Relaxed surfaces of YScO3 (Ibca)

Miller indices refer to the conventional cell with roughly a = 10.3 Å, b = 10.3 Å, c = 10.3 Å. A slab's termination, or an adsorbate's site, needn't be the most stable one. Unless it was free, the lattice is the bulk crystal's, which may come from another functional.

A (111) slab (96 O, 32 Sc and 32 Y atoms), relaxed in r2SCAN:
160
Lattice="14.4249 0 0 7.1946 12.5687 0 0 0 26.3697" pbc="T T F"
O 3.628 4.108 7.732
O 1.913 1.284 7.804
O 5.369 1.282 7.838
O 14.616 4.271 7.96
O 7.314 3.988 8.154
O 10.672 4.21 8.211
O 12.714 7.308 8.246
O 9.24 7.664 8.244
O 10.638 10.483 8.15
O 16.029 7.297 8.309
O 7.477 10.392 8.281
O 8.911 1.568 8.4
Sc 3.634 2.22 8.537
Y 12.682 5.053 8.516
Y 8.877 5.446 8.535
Y 5.412 4.961 8.621
Sc 14.851 2.35 8.701
Sc 11.102 8.599 8.65
Y 12.33 11.833 8.656
Y 16.449 5.181 8.764
Y 9.026 11.889 8.832
Sc 6.961 2.091 8.893
Sc 10.752 2.256 8.927
Sc 14.406 8.323 8.938
Sc 7.462 8.477 8.859
Y 20.11 11.427 8.993
Y 16.242 12.046 9.032
O 11.167 0.172 9.103
O 19.468 9.241 9.142
Sc 17.645 8.252 9.184
O 16.147 9.797 9.209
O 12.789 2.869 9.376
O 6.952 6.494 9.392
O 12.952 9.755 9.382
O 14.378 0.46 9.605
O 3.912 6.326 9.624
O 14.183 12.47 9.661
O 1.939 3.1 9.77
O 5.207 3.162 9.769
O 3.66 0.276 9.862
O 9.245 5.442 10.68
O 12.58 5.512 10.694
O 10.784 8.283 10.651
O 7.48 8.676 10.858
O 10.542 2.213 10.964
O 14.524 8.079 10.964
O 7.523 2.15 11.091
O 16.055 5.687 11.134
O 8.816 11.417 11.126
O 17.715 8.416 11.226
O 19.901 11.422 11.164
O 16.467 11.967 11.193
Sc 11.167 0.261 11.537
Y 12.432 3.384 11.513
Sc 7.493 6.542 11.471
Y 5.387 9.2 11.474
Y 12.644 9.258 11.537
Y 15.986 9.771 11.524
Sc 0.083 0.108 11.681
Sc 7.187 0.184 11.701
Sc 18.007 6.336 11.707
Sc 10.841 6.4 11.709
Y 5.651 3.114 11.891
Y 8.999 3.573 11.915
Y 16.274 3.57 11.907
Sc 14.2 6.198 11.929
Y 9.27 9.439 11.931
Sc 10.535 12.535 11.883
O 5.245 0.893 12.177
O 1.734 1.331 12.191
O 12.866 1.341 12.28
O 3.885 4.376 12.262
O 5.6 7.113 12.259
O 14.147 10.67 12.402
O 7.166 4.745 12.493
O 11.131 10.565 12.502
O 14.2 4.118 12.571
O 9.111 7.274 12.706
O 12.426 7.331 12.703
O 10.884 4.532 12.811
O 18.002 12.48 13.559
O 16.459 9.681 13.667
O 19.774 9.738 13.664
O 7.491 0.325 13.799
O 17.755 6.447 13.868
O 7.294 12.267 13.877
O 14.739 6.342 13.967
O 3.381 0.068 14.108
O 8.825 3.103 14.09
O 8.861 9.899 14.111
O 5.532 3.112 14.179
O 16.446 3.551 14.193
Y 5.191 7.573 14.439
Sc 14.686 10.814 14.44
Y 5.417 0.874 14.463
Y 12.692 0.87 14.455
Y 1.615 1.33 14.479
Sc 3.926 4.478 14.486
Sc 7.183 4.336 14.689
Sc 14.504 4.259 14.668
Sc 18.044 10.612 14.661
Sc 10.879 10.676 14.663
Sc 10.524 4.183 14.832
Y 12.9 7.241 14.845
Y 16.242 7.755 14.833
Y 9.259 1.059 14.857
Y 9.073 7.812 14.896
Sc 6.968 10.47 14.899
O 11.17 8.596 15.143
O 12.419 5.045 15.177
O 5.644 5.595 15.244
O 8.985 5.59 15.206
O 12.831 11.325 15.235
O 14.168 2.294 15.279
O 11.149 2.23 15.406
O 14.362 8.933 15.406
O 6.98 8.336 15.511
O 18.101 8.729 15.719
O 16.306 11.5 15.676
O 19.641 11.57 15.689
O 3.606 4.168 16.508
O 2.06 1.281 16.601
O 5.327 1.343 16.6
O 14.703 4.542 16.708
O 10.549 10.686 16.746
O 7.313 3.984 16.764
O 8.902 1.575 16.994
O 15.934 7.258 16.987
O 7.509 10.518 16.978
O 12.738 7.215 17.161
O 9.418 7.771 17.228
Sc 11.241 8.76 17.186
O 10.524 4.271 17.267
Y 12.643 4.966 17.338
Sc 10.94 2.187 17.443
Y 8.776 5.585 17.377
Sc 14.48 8.689 17.432
Sc 14.731 2.352 17.477
Y 5.435 5.123 17.538
Sc 6.999 8.535 17.511
Y 12.437 11.831 17.605
Sc 6.84 2.093 17.669
Y 16.556 5.179 17.713
Sc 17.784 8.413 17.719
Y 9.049 12.051 17.749
Sc 3.633 2.224 17.833
Y 20.009 11.566 17.835
Y 16.204 11.959 17.854
O 12.78 2.876 17.97
O 6.984 6.62 18.088
O 19.645 9.348 18.125
O 12.856 9.715 18.061
O 16.171 9.704 18.123
O 11.019 0.233 18.158
O 14.377 0.455 18.216
O 3.823 6.529 18.22
O 7.076 0.172 18.41
O 1.897 3.161 18.532
O 3.638 0.335 18.638
O 5.353 3.159 18.566
